Relaxed structures from a DFT study of Mg on Al's site next to O on N's site in AlN (P63mc)

They can include metastable forms and reference structures, such as a clean host or a free molecule. Learned potentials proposed many of the starting structures, and made any amorphous part.

A periodic cell (Al149MgN149O, charge +1, net moment 1 μB), relaxed in HSE06:
300
Lattice="15.5237 0 0 -7.7618 13.4439 0 0 0 14.9044" pbc="T T T"
Al 12.423 1.829 0
Al -1.546 4.492 0
Al -0.006 7.159 0
Al 1.522 9.837 0
N -0.005 1.789 1.893
N 3.101 1.794 1.895
N 6.205 1.795 1.897
N 9.304 1.804 1.9
N 12.425 1.804 1.901
N -1.549 4.484 1.898
N 1.552 4.481 1.895
N 4.654 4.484 1.895
N 7.755 4.488 1.897
N 10.866 4.483 1.897
N -3.105 7.17 1.896
N -0.001 7.165 1.898
N 3.105 7.176 1.893
N 6.206 7.174 1.894
N 9.312 7.171 1.896
N 1.545 9.847 1.901
N -4.659 9.86 1.896
N -1.554 9.859 1.897
N 4.658 9.872 1.871
N 7.761 9.859 1.894
N -6.214 12.548 1.894
N 6.199 12.54 1.871
N -3.114 12.55 1.897
N -0.015 12.551 1.9
N 3.101 12.549 2.089
Al 1.553 0.898 2.483
Al 4.653 0.899 2.483
Al 7.753 0.901 2.484
Al 13.97 0.903 2.484
Al 10.862 0.973 2.496
Al 0.001 3.587 2.483
Al 3.104 3.586 2.482
Al 6.205 3.587 2.483
Al 9.306 3.6 2.484
Al 12.423 3.601 2.486
Al -1.554 6.275 2.485
Al 1.551 6.272 2.483
Al 4.655 6.272 2.483
Al 7.761 6.276 2.484
Al 10.866 6.276 2.482
Al -3.107 8.961 2.482
Al -0.012 8.951 2.486
Al 3.098 8.96 2.485
Al 6.218 8.956 2.484
Al 9.318 8.96 2.484
Al 1.483 11.617 2.496
Al 4.711 11.62 2.525
Al 7.772 11.647 2.484
Al -4.66 11.651 2.484
Al -1.57 11.65 2.484
N 1.55 0.896 4.379
N 4.655 0.897 4.38
N 7.759 0.897 4.383
N 10.865 0.898 4.389
N 13.97 0.891 4.38
N -0.001 3.584 4.38
N 3.104 3.586 4.379
N 6.208 3.587 4.38
N 9.312 3.587 4.381
N 12.418 3.585 4.383
N -1.554 6.274 4.382
N 1.553 6.275 4.38
N 4.656 6.276 4.379
N 7.759 6.277 4.38
N 10.865 6.275 4.379
N -3.107 8.963 4.379
N -0.001 8.963 4.383
N 3.108 8.966 4.38
N 6.203 8.967 4.378
N 9.31 8.965 4.38
N -4.661 11.652 4.38
N -1.555 11.652 4.381
N 1.55 11.651 4.389
N 4.657 11.651 4.398
N 7.754 11.654 4.378
Al 0.002 1.794 4.968
Al 3.104 1.794 4.967
Al 6.204 1.796 4.967
Al 9.302 1.8 4.974
Al 12.426 1.799 4.975
Al -1.551 4.484 4.969
Al 1.552 4.481 4.967
Al 4.655 4.481 4.967
Al 7.758 4.484 4.968
Al 10.865 4.485 4.969
Al -3.106 7.171 4.967
Al -0.002 7.168 4.969
Al 3.104 7.167 4.968
Al 6.208 7.169 4.968
Al 9.314 7.171 4.967
Al 1.55 9.849 4.975
Al 4.655 9.847 4.988
Al -4.658 9.859 4.967
Al -1.556 9.858 4.969
Al 7.762 9.859 4.97
Al -6.209 12.549 4.968
Al -3.109 12.549 4.968
Al -0.013 12.554 4.974
Al 3.098 12.551 4.98
Al 6.218 12.555 4.987
N -0.002 1.791 6.865
N 3.104 1.792 6.864
N 6.209 1.793 6.864
N 9.316 1.791 6.869
N 12.417 1.79 6.87
N -1.552 4.481 6.865
N 1.552 4.481 6.863
N 4.656 4.482 6.864
N 7.761 4.481 6.864
N 10.866 4.481 6.864
N -3.105 7.17 6.864
N 0 7.17 6.865
N 3.105 7.172 6.865
N 6.208 7.172 6.865
N 9.314 7.17 6.864
N -4.658 9.859 6.864
N -1.553 9.859 6.864
N 1.553 9.861 6.87
N 4.656 9.862 6.879
N 7.76 9.86 6.866
N -6.212 12.547 6.865
N -3.105 12.548 6.864
N 0.002 12.547 6.869
N 3.105 12.547 6.874
N 6.206 12.546 6.879
Al 7.763 6.273 7.45
Al -4.656 11.651 7.45
Al 1.553 0.897 7.451
Al 4.656 0.897 7.451
Al 7.759 0.898 7.454
Al 10.865 0.896 7.464
Al 13.973 0.9 7.458
Al 0 3.586 7.451
Al 3.104 3.585 7.45
Al 6.208 3.585 7.451
Al 9.314 3.588 7.452
Al 12.418 3.589 7.452
Al -1.553 6.274 7.45
Al 1.551 6.273 7.451
Al 4.656 6.273 7.451
Al 10.867 6.275 7.451
Al -3.105 8.962 7.451
Al -0.004 8.961 7.452
Al 3.102 8.959 7.458
Al 6.213 8.96 7.456
Al 9.316 8.961 7.45
Al 7.766 11.65 7.456
Al -1.555 11.65 7.452
Al 1.551 11.652 7.464
Al 4.654 11.653 7.471
N 1.553 0.896 9.349
N 4.658 0.896 9.348
N 0.001 3.585 9.348
N 3.105 3.585 9.348
N 6.21 3.584 9.348
N 9.315 3.584 9.348
N 12.419 3.585 9.348
N -1.552 6.274 9.346
N 1.553 6.273 9.348
N 4.657 6.273 9.349
N 7.763 6.273 9.347
N 10.867 6.273 9.348
N -3.104 8.962 9.348
N 0 8.962 9.348
N 9.316 8.962 9.347
N -4.656 11.651 9.347
N -1.551 11.651 9.348
N 7.762 0.896 9.35
N 10.867 0.891 9.365
N 13.973 0.896 9.355
N 3.105 8.961 9.355
N 6.211 8.961 9.354
N 1.557 11.654 9.365
N 4.655 11.652 9.379
N 7.764 11.65 9.354
Al 0.005 1.796 9.935
Al 3.107 1.793 9.934
Al 6.208 1.793 9.936
Al 9.31 1.796 9.937
Al 12.421 1.798 9.936
Al -1.551 4.483 9.932
Al 1.553 4.481 9.933
Al 4.657 4.479 9.934
Al 7.762 4.48 9.933
Al 10.867 4.482 9.935
Al -3.104 7.17 9.933
Al -0.001 7.168 9.933
Al 3.104 7.164 9.935
Al 6.211 7.163 9.932
Al 9.316 7.168 9.933
Al 4.658 9.847 9.932
Al -4.654 9.858 9.933
Al -1.553 9.858 9.935
Al 1.548 9.855 9.936
Al 7.768 9.855 9.933
Al -6.203 12.549 9.932
Al -3.104 12.548 9.933
Al -0.005 12.549 9.938
Al 6.22 12.552 9.932
Al 3.1 12.55 9.963
N 0.002 1.792 11.835
N 3.105 1.793 11.832
N 6.209 1.793 11.834
N 9.31 1.795 11.833
N 12.427 1.798 11.83
N -1.549 4.482 11.829
N 1.553 4.481 11.832
N 4.657 4.48 11.832
N 7.761 4.481 11.83
N 10.867 4.48 11.833
N -3.104 7.169 11.831
N 0.001 7.167 11.829
N 3.106 7.168 11.835
N 6.211 7.165 11.831
N 9.315 7.168 11.831
N 1.551 9.849 11.83
N 4.663 9.85 11.845
N -4.655 9.859 11.831
N -1.552 9.859 11.833
N 7.767 9.856 11.832
N -6.204 12.549 11.831
N -3.105 12.549 11.83
N -0.004 12.55 11.833
N 6.22 12.547 11.845
N 3.116 12.541 11.9
Al 4.686 11.635 12.341
Al 1.557 0.898 12.416
Al 4.657 0.896 12.418
Al 7.76 0.897 12.423
Al 10.869 0.929 12.432
Al 13.974 0.907 12.412
Al 0.001 3.588 12.416
Al 3.105 3.585 12.417
Al 6.209 3.585 12.418
Al 9.312 3.59 12.421
Al 12.423 3.594 12.419
Al -1.552 6.274 12.416
Al 1.55 6.271 12.416
Al 4.658 6.269 12.416
Al 7.766 6.27 12.415
Al 10.869 6.274 12.418
Al 6.225 8.948 12.409
Al -3.104 8.961 12.418
Al -0.006 8.955 12.419
Al 3.096 8.955 12.412
Al 9.323 8.958 12.415
Al -4.652 11.65 12.415
Al 1.525 11.633 12.432
Al 7.783 11.645 12.409
Al -1.558 11.651 12.421
N 1.549 0.894 14.316
N 4.654 0.897 14.317
N 7.762 0.896 14.322
N 13.961 0.883 14.315
N 10.879 1.015 14.31
N 0 3.583 14.316
N 3.104 3.586 14.315
N 6.207 3.587 14.317
N 9.304 3.606 14.318
N 12.433 3.609 14.316
N -1.553 6.274 14.314
N 1.554 6.275 14.316
N 4.657 6.277 14.316
N 7.763 6.277 14.314
N 10.867 6.277 14.316
N -0.014 8.938 14.316
N -3.107 8.96 14.316
N 3.111 8.978 14.316
N 6.224 8.957 14.31
N 9.319 8.959 14.314
N -4.66 11.649 14.314
N -1.575 11.649 14.318
N 1.456 11.582 14.31
O 4.794 11.572 14.265
N 7.774 11.642 14.31
Mg 3.105 12.548 14.793
Al 0.004 1.796 14.9
Al 3.104 1.795 14.901
Al 6.207 1.794 14.902
Al 9.308 1.816 14.9
Al 1.554 4.48 14.901
Al 4.655 4.48 14.901
Al 7.756 4.488 14.903
Al 10.867 4.487 14.9
Al -3.104 7.17 14.901
Al 3.103 7.165 14.9
Al 6.215 7.158 14.901
Al 9.318 7.167 14.901
Al 4.68 9.791 14.899
Al 7.78 9.849 14.902
Al -4.653 9.857 14.901
Al -1.557 9.856 14.9
Al -6.196 12.549 14.901
Al -3.113 12.55 14.903
Al -0.023 12.541 14.9
Al 6.28 12.562 14.899

A periodic cell (Al149MgN149O), relaxed in HSE06:
300
Lattice="15.5237 0 0 -7.7618 13.4439 0 0 0 14.9044" pbc="T T T"
Al -0.004 1.793 -0.001
Al 3.103 1.794 0
Al 12.406 1.817 0
Al -1.55 4.488 0.003
Al 1.552 4.481 0
Al 4.655 4.481 0
Al 7.757 4.486 0.001
Al -3.104 7.17 -0.001
Al -0.005 7.164 0.003
Al 3.102 7.173 -0.001
Al 6.212 7.163 0.001
Al 9.316 7.168 0
Al 4.673 9.808 0.004
Al -4.654 9.858 0
Al 1.525 9.858 0
Al 7.774 9.852 0.002
Al -6.202 12.548 0.001
Al -3.111 12.549 0.001
Al 6.261 12.559 0.004
N -0.005 1.788 1.896
N 3.101 1.793 1.897
N 6.207 1.793 1.898
N 9.314 1.795 1.899
N 12.42 1.797 1.901
N -1.551 4.483 1.901
N 1.551 4.482 1.897
N 4.655 4.484 1.897
N 7.758 4.485 1.899
N 10.866 4.482 1.897
N -3.105 7.17 1.898
N -0.001 7.168 1.901
N 3.106 7.177 1.896
N 6.207 7.175 1.897
N 9.313 7.171 1.898
N -4.659 9.859 1.898
N -1.554 9.859 1.897
N 1.549 9.855 1.901
N 4.661 9.874 1.88
N 7.762 9.858 1.897
N -6.215 12.547 1.897
N -3.11 12.549 1.899
N -0.002 12.547 1.899
N 6.198 12.536 1.88
N 3.117 12.541 2.014
Al 1.55 0.897 2.484
Al 4.657 0.897 2.483
Al 7.765 0.894 2.48
Al 10.866 0.89 2.495
Al 13.962 0.896 2.483
Al -0.002 3.584 2.483
Al 3.104 3.586 2.483
Al 6.208 3.585 2.483
Al 9.313 3.584 2.482
Al 12.418 3.586 2.485
Al -1.553 6.274 2.486
Al 1.552 6.276 2.483
Al 4.656 6.275 2.484
Al 7.761 6.275 2.485
Al 10.867 6.273 2.483
Al -3.104 8.963 2.483
Al -0.002 8.963 2.485
Al 3.1 8.97 2.483
Al 6.211 8.965 2.487
Al 9.316 8.961 2.486
Al 7.76 11.649 2.487
Al -4.658 11.651 2.485
Al -1.552 11.653 2.482
Al 1.557 11.655 2.495
Al 4.647 11.657 2.525
N 1.551 0.896 4.381
N 4.655 0.897 4.381
N 7.761 0.897 4.382
N 10.866 0.91 4.4
N 13.97 0.89 4.382
N 0 3.584 4.381
N 3.104 3.585 4.381
N 6.207 3.586 4.381
N 9.312 3.589 4.382
N 12.42 3.587 4.384
N -1.553 6.274 4.383
N 1.553 6.274 4.381
N 4.656 6.275 4.381
N 7.76 6.276 4.382
N 10.866 6.275 4.381
N -3.107 8.963 4.381
N -0.002 8.96 4.384
N 3.109 8.966 4.382
N 6.207 8.963 4.382
N 9.312 8.964 4.383
N 1.541 11.645 4.4
N 4.673 11.642 4.413
N -4.66 11.651 4.382
N -1.557 11.651 4.382
N 7.76 11.653 4.382
Al -0.001 1.792 4.967
Al 3.104 1.793 4.967
Al 6.209 1.793 4.965
Al 9.312 1.796 4.97
Al 12.418 1.795 4.972
Al -1.553 4.482 4.967
Al 1.552 4.481 4.967
Al 4.656 4.481 4.967
Al 7.76 4.482 4.966
Al 10.865 4.482 4.966
Al -3.106 7.171 4.967
Al -0.001 7.17 4.967
Al 3.104 7.171 4.967
Al 6.209 7.169 4.969
Al 9.314 7.17 4.968
Al -4.657 9.859 4.968
Al -1.554 9.86 4.966
Al 1.55 9.858 4.972
Al 4.659 9.855 4.986
Al 7.761 9.859 4.97
Al -6.209 12.548 4.969
Al -3.106 12.548 4.966
Al -0.004 12.548 4.97
Al 3.102 12.549 4.953
Al 6.213 12.548 4.986
N 0 1.793 6.865
N 3.103 1.793 6.865
N 6.207 1.794 6.863
N 9.312 1.795 6.869
N 12.422 1.793 6.872
N -1.552 4.482 6.865
N 1.552 4.481 6.865
N 4.656 4.482 6.865
N 7.76 4.482 6.864
N 10.866 4.483 6.864
N -3.106 7.17 6.865
N 0 7.169 6.865
N 3.104 7.17 6.865
N 6.209 7.171 6.867
N 9.314 7.17 6.865
N -4.658 9.859 6.865
N -1.554 9.859 6.864
N 1.553 9.856 6.872
N 4.658 9.856 6.881
N 7.761 9.859 6.869
N -6.21 12.548 6.867
N -3.107 12.548 6.864
N -0.003 12.548 6.869
N 3.106 12.547 6.864
N 6.212 12.548 6.881
Al 4.657 0.897 7.45
Al 7.759 0.898 7.449
Al 10.865 0.894 7.449
Al 6.209 3.585 7.45
Al 9.313 3.587 7.45
Al 12.418 3.588 7.45
Al -0.003 8.962 7.45
Al -1.554 11.651 7.45
Al 1.553 11.654 7.449
Al 1.552 0.897 7.451
Al 13.973 0.899 7.456
Al 0 3.586 7.45
Al 3.104 3.585 7.451
Al -1.553 6.274 7.45
Al 1.551 6.274 7.45
Al 4.656 6.273 7.451
Al 7.762 6.273 7.451
Al 10.867 6.274 7.451
Al -3.105 8.962 7.451
Al 3.102 8.96 7.456
Al 6.211 8.96 7.457
Al 9.316 8.962 7.451
Al -4.656 11.652 7.451
Al 4.653 11.654 7.457
Al 7.764 11.651 7.457
N 4.656 0.897 9.348
N 7.758 0.898 9.343
N 0 3.585 9.349
N 3.104 3.585 9.349
N 6.208 3.586 9.348
N 9.314 3.588 9.346
N 12.418 3.588 9.346
N -1.553 6.274 9.347
N 1.552 6.273 9.349
N 7.762 6.274 9.349
N 10.867 6.274 9.349
N -3.105 8.962 9.349
N -0.003 8.961 9.346
N 9.315 8.962 9.35
N -1.555 11.65 9.346
N -4.657 11.651 9.349
N 1.552 0.897 9.35
N 10.866 0.894 9.352
N 13.974 0.897 9.353
N 4.656 6.273 9.35
N 3.106 8.96 9.353
N 6.211 8.961 9.356
N 1.554 11.653 9.352
N 4.656 11.652 9.366
N 7.764 11.65 9.356
Al 0.002 1.795 9.936
Al 3.106 1.793 9.935
Al 6.209 1.793 9.935
Al 9.31 1.795 9.93
Al 12.418 1.797 9.93
Al -1.553 4.482 9.934
Al 1.552 4.482 9.935
Al 4.657 4.48 9.935
Al 7.762 4.48 9.934
Al 10.866 4.481 9.935
Al -3.105 7.17 9.935
Al -0.002 7.17 9.934
Al 3.103 7.167 9.936
Al 6.21 7.165 9.935
Al 9.315 7.168 9.935
Al -4.655 9.859 9.935
Al -1.553 9.859 9.935
Al 1.548 9.857 9.93
Al 4.656 9.853 9.93
Al 7.766 9.856 9.935
Al -6.205 12.549 9.935
Al -3.104 12.548 9.934
Al -0.004 12.55 9.93
Al 3.098 12.551 9.949
Al 6.214 12.551 9.93
N 0.001 1.792 11.836
N 3.104 1.793 11.834
N 6.207 1.794 11.833
N 9.306 1.797 11.819
N 12.427 1.799 11.819
N -1.551 4.483 11.83
N 1.552 4.481 11.833
N 4.656 4.482 11.834
N 7.759 4.483 11.831
N 10.866 4.481 11.833
N -3.105 7.17 11.833
N -0.001 7.168 11.83
N 3.105 7.169 11.836
N 6.209 7.167 11.833
N 9.314 7.169 11.833
N 1.55 9.848 11.819
N -4.656 9.859 11.833
N -1.553 9.859 11.833
N 4.66 9.855 11.841
N 7.765 9.857 11.834
N -6.207 12.549 11.833
N -3.107 12.549 11.831
N 6.214 12.547 11.841
N -0.008 12.553 11.819
N 3.111 12.544 11.871
Al 1.554 0.898 12.42
Al 4.658 0.897 12.42
Al 7.762 0.896 12.419
Al 10.865 0.925 12.429
Al 13.967 0.906 12.412
Al -0.001 3.588 12.419
Al 3.104 3.585 12.419
Al 6.209 3.584 12.42
Al 9.311 3.585 12.421
Al 12.42 3.588 12.421
Al -1.552 6.274 12.419
Al 1.549 6.273 12.419
Al 4.656 6.272 12.42
Al 7.764 6.271 12.419
Al 10.868 6.272 12.42
Al -3.103 8.962 12.42
Al -0.002 8.96 12.421
Al 3.094 8.961 12.412
Al 6.218 8.954 12.413
Al 9.32 8.959 12.419
Al 1.526 11.638 12.429
Al 4.671 11.643 12.353
Al 7.774 11.648 12.413
Al -4.654 11.651 12.419
Al -1.554 11.654 12.421
N 1.548 0.895 14.318
N 4.653 0.898 14.318
N 7.761 0.896 14.317
N 13.958 0.882 14.314
N 10.875 1.018 14.278
N -0.001 3.583 14.318
N 3.103 3.586 14.317
N 6.206 3.588 14.318
N 9.302 3.606 14.317
N 12.432 3.608 14.317
N -1.552 6.274 14.317
N 1.553 6.275 14.318
N 4.656 6.278 14.318
N 7.76 6.279 14.317
N 10.867 6.277 14.317
N -0.013 8.939 14.317
N -3.107 8.961 14.317
N 3.11 8.981 14.314
N 6.218 8.961 14.313
N 9.317 8.961 14.317
N 1.451 11.583 14.279
O 4.79 11.574 14.255
N 7.767 11.644 14.313
N -4.663 11.65 14.317
N -1.577 11.651 14.317
Al 6.212 1.791 14.903
Al 9.321 1.806 14.898
Al 10.866 4.482 14.901
Al -1.554 9.859 14.901
Al -0.009 12.535 14.898
Mg 3.076 12.564 14.895

A periodic cell (Al149MgN149O, charge +1, net moment 1 μB), relaxed in DD-r2SCAN (23.6% exact exchange):
300
Lattice="15.468 0 0 -7.734 13.3956 0 0 0 14.8518" pbc="T T T"
Al 12.377 1.822 0
Al -1.541 4.475 0
Al 7.728 4.471 -0.001
Al -0.006 7.134 0
Al 1.517 9.802 0
Al 7.752 9.813 -0.001
Al -3.102 12.504 -0.001
N -0.005 1.782 1.888
N 3.09 1.787 1.889
N 6.183 1.788 1.891
N 9.27 1.798 1.893
N 12.381 1.798 1.894
N -1.543 4.468 1.892
N 1.546 4.465 1.889
N 4.637 4.468 1.889
N 7.727 4.472 1.891
N 10.827 4.466 1.891
N -3.094 7.144 1.89
N -0.001 7.139 1.892
N 3.094 7.15 1.888
N 6.184 7.148 1.888
N 9.278 7.145 1.89
N -4.643 9.825 1.89
N -1.549 9.823 1.891
N 1.54 9.811 1.894
N 4.642 9.836 1.865
N 7.732 9.824 1.888
N -6.192 12.503 1.888
N -3.103 12.505 1.891
N -0.016 12.505 1.893
N 6.177 12.495 1.865
N 3.091 12.504 2.086
Al 1.547 0.895 2.475
Al 4.636 0.895 2.475
Al 7.725 0.898 2.477
Al 13.92 0.9 2.477
Al 10.823 0.979 2.491
Al 0.001 3.574 2.475
Al 3.092 3.573 2.475
Al 6.183 3.574 2.475
Al 9.272 3.588 2.476
Al 12.379 3.589 2.479
Al 1.546 6.249 2.475
Al 4.638 6.249 2.475
Al -1.548 6.252 2.478
Al 7.733 6.254 2.476
Al 10.827 6.254 2.474
Al -3.096 8.929 2.474
Al -0.013 8.917 2.479
Al 3.087 8.927 2.477
Al 6.196 8.922 2.476
Al 9.284 8.928 2.476
Al -4.643 11.609 2.476
Al -1.565 11.609 2.476
Al 1.47 11.571 2.491
Al 4.703 11.573 2.518
Al 7.746 11.605 2.476
N 1.544 0.893 4.365
N 4.638 0.893 4.365
N 7.732 0.894 4.368
N 10.826 0.894 4.371
N 13.919 0.888 4.365
N -0.001 3.571 4.365
N 3.092 3.573 4.365
N 6.185 3.574 4.365
N 9.279 3.574 4.367
N 12.374 3.572 4.368
N -1.548 6.252 4.367
N 1.547 6.253 4.365
N 4.639 6.253 4.365
N 7.731 6.255 4.366
N 10.826 6.252 4.365
N -3.096 8.931 4.365
N 0 8.931 4.368
N 3.097 8.935 4.365
N 6.18 8.936 4.363
N 9.277 8.932 4.366
N -4.645 11.61 4.366
N -1.549 11.61 4.367
N 1.545 11.61 4.371
N 4.639 11.61 4.38
N 7.726 11.612 4.363
Al 0.002 1.788 4.952
Al 3.092 1.787 4.951
Al 6.182 1.789 4.951
Al 9.269 1.793 4.958
Al 12.38 1.792 4.96
Al -1.546 4.467 4.952
Al 1.547 4.465 4.95
Al 4.639 4.465 4.951
Al 7.73 4.468 4.951
Al 10.826 4.468 4.952
Al -3.095 7.145 4.951
Al -0.002 7.142 4.952
Al 3.093 7.141 4.952
Al 6.185 7.143 4.952
Al 9.28 7.145 4.951
Al -4.641 9.823 4.951
Al -1.551 9.823 4.952
Al 1.545 9.815 4.96
Al 4.638 9.813 4.972
Al 7.734 9.823 4.953
Al -6.187 12.504 4.952
Al -3.098 12.504 4.951
Al -0.012 12.509 4.958
Al 3.087 12.506 4.967
Al 6.195 12.509 4.972
N -0.002 1.785 6.841
N 3.092 1.786 6.841
N 6.187 1.786 6.841
N 9.283 1.784 6.846
N 12.372 1.783 6.847
N -1.547 4.464 6.841
N 1.546 4.465 6.84
N 4.64 4.466 6.841
N 7.733 4.465 6.841
N 10.827 4.465 6.841
N -3.094 7.144 6.841
N 0 7.145 6.841
N 3.093 7.147 6.841
N 6.186 7.147 6.842
N 9.28 7.145 6.841
N -4.641 9.824 6.841
N -1.547 9.824 6.841
N 1.548 9.826 6.847
N 7.732 9.824 6.843
N -6.19 12.502 6.842
N -3.094 12.503 6.841
N 0.002 12.501 6.846
N 4.64 9.827 6.856
N 3.094 12.502 6.851
N 6.183 12.501 6.856
Al 1.547 0.894 7.426
Al 4.639 0.894 7.426
Al 7.731 0.894 7.429
Al 10.826 0.893 7.44
Al 13.922 0.897 7.433
Al 0 3.573 7.426
Al 3.093 3.572 7.425
Al 6.186 3.572 7.426
Al 9.28 3.575 7.427
Al 12.373 3.576 7.427
Al -1.548 6.252 7.425
Al 1.546 6.25 7.426
Al 4.64 6.25 7.426
Al 7.735 6.251 7.425
Al 10.828 6.252 7.426
Al -3.094 8.93 7.426
Al -0.004 8.929 7.427
Al 3.091 8.927 7.433
Al 6.19 8.928 7.431
Al 9.283 8.929 7.425
Al -4.64 11.609 7.425
Al -1.55 11.608 7.427
Al 1.545 11.61 7.44
Al 4.637 11.611 7.447
Al 7.737 11.608 7.431
N 1.547 0.893 9.317
N 4.641 0.893 9.316
N 7.734 0.893 9.318
N 10.828 0.887 9.334
N 13.923 0.893 9.323
N 0 3.572 9.316
N 3.093 3.572 9.316
N 6.187 3.572 9.316
N 9.281 3.572 9.316
N 12.374 3.572 9.316
N -1.547 6.251 9.314
N 1.547 6.251 9.316
N 4.64 6.251 9.317
N 7.735 6.25 9.315
N 10.828 6.25 9.316
N -3.093 8.93 9.316
N -0.001 8.93 9.316
N 3.094 8.929 9.323
N 6.189 8.929 9.322
N 9.282 8.929 9.315
N -4.639 11.609 9.315
N -1.546 11.609 9.316
N 1.551 11.612 9.334
N 4.638 11.611 9.348
N 7.736 11.609 9.322
Al 0.004 1.79 9.901
Al 3.095 1.787 9.9
Al 6.186 1.787 9.902
Al 9.276 1.789 9.904
Al 12.376 1.792 9.902
Al -1.546 4.467 9.899
Al 1.547 4.465 9.899
Al 4.64 4.463 9.9
Al 7.733 4.464 9.899
Al 10.827 4.466 9.901
Al -3.093 7.144 9.899
Al -0.001 7.143 9.899
Al 3.093 7.138 9.901
Al 6.189 7.137 9.898
Al 9.282 7.142 9.899
Al -4.638 9.823 9.899
Al -1.548 9.823 9.901
Al 1.543 9.819 9.902
Al 4.641 9.812 9.898
Al 7.74 9.82 9.899
Al -6.181 12.504 9.898
Al -3.093 12.503 9.899
Al -0.005 12.505 9.904
Al 3.088 12.506 9.931
Al 6.198 12.507 9.898
N 0.002 1.786 11.794
N 3.094 1.786 11.791
N 6.187 1.786 11.793
N 9.276 1.789 11.791
N 12.382 1.792 11.789
N -1.544 4.466 11.788
N 1.548 4.464 11.791
N 4.64 4.464 11.791
N 7.732 4.465 11.789
N 10.828 4.464 11.793
N -3.093 7.144 11.791
N 0 7.141 11.788
N 3.095 7.142 11.794
N 6.188 7.139 11.79
N 9.282 7.143 11.79
N -4.639 9.823 11.79
N -1.546 9.823 11.793
N 1.545 9.813 11.789
N 4.646 9.814 11.804
N 7.738 9.821 11.791
N -6.182 12.504 11.79
N -3.094 12.504 11.789
N -0.005 12.505 11.791
N 6.197 12.502 11.804
N 3.104 12.496 11.864
Al 4.669 11.592 12.298
Al 1.551 0.894 12.374
Al 4.64 0.893 12.375
Al 7.732 0.894 12.379
Al 10.829 0.929 12.391
Al 13.923 0.904 12.369
Al 0.001 3.575 12.373
Al 3.094 3.572 12.374
Al 6.187 3.572 12.375
Al 9.278 3.577 12.378
Al 12.378 3.581 12.376
Al 1.544 6.248 12.373
Al 4.641 6.246 12.374
Al 7.738 6.247 12.373
Al -1.547 6.251 12.374
Al 10.829 6.251 12.375
Al -3.093 8.929 12.375
Al -0.006 8.922 12.376
Al 3.085 8.923 12.369
Al 6.203 8.915 12.366
Al 9.289 8.925 12.373
Al -4.635 11.608 12.373
Al -1.553 11.609 12.378
Al 1.517 11.59 12.391
Al 7.755 11.603 12.366
O 4.778 11.53 14.216
N 1.544 0.891 14.266
N 4.637 0.894 14.267
N 7.734 0.893 14.272
N 13.911 0.879 14.266
N 10.84 1.01 14.261
N 0 3.57 14.266
N 3.092 3.573 14.266
N 6.184 3.574 14.267
N 9.271 3.592 14.268
N 12.388 3.596 14.267
N -1.547 6.251 14.265
N 1.548 6.252 14.266
N 4.64 6.255 14.266
N 7.735 6.255 14.264
N 10.828 6.254 14.266
N -3.096 8.928 14.266
N -0.014 8.906 14.267
N 3.1 8.946 14.266
N 6.201 8.925 14.261
N 9.286 8.927 14.265
N 1.451 11.54 14.26
N -4.643 11.607 14.264
N -1.569 11.607 14.268
N 7.745 11.6 14.261
Mg 3.096 12.501 14.717
Al 0.003 1.79 14.849
Al 3.093 1.788 14.85
Al 9.276 1.808 14.848
Al 1.548 4.464 14.85
Al 4.638 4.464 14.85
Al 10.827 4.47 14.848
Al -3.093 7.144 14.85
Al 3.092 7.139 14.849
Al 6.193 7.132 14.849
Al 9.284 7.141 14.85
Al -4.636 9.822 14.85
Al -1.552 9.821 14.848
Al 4.663 9.755 14.846
Al -6.174 12.504 14.849
Al -0.022 12.495 14.847
Al 6.257 12.517 14.846
Al 6.184 1.787 14.85
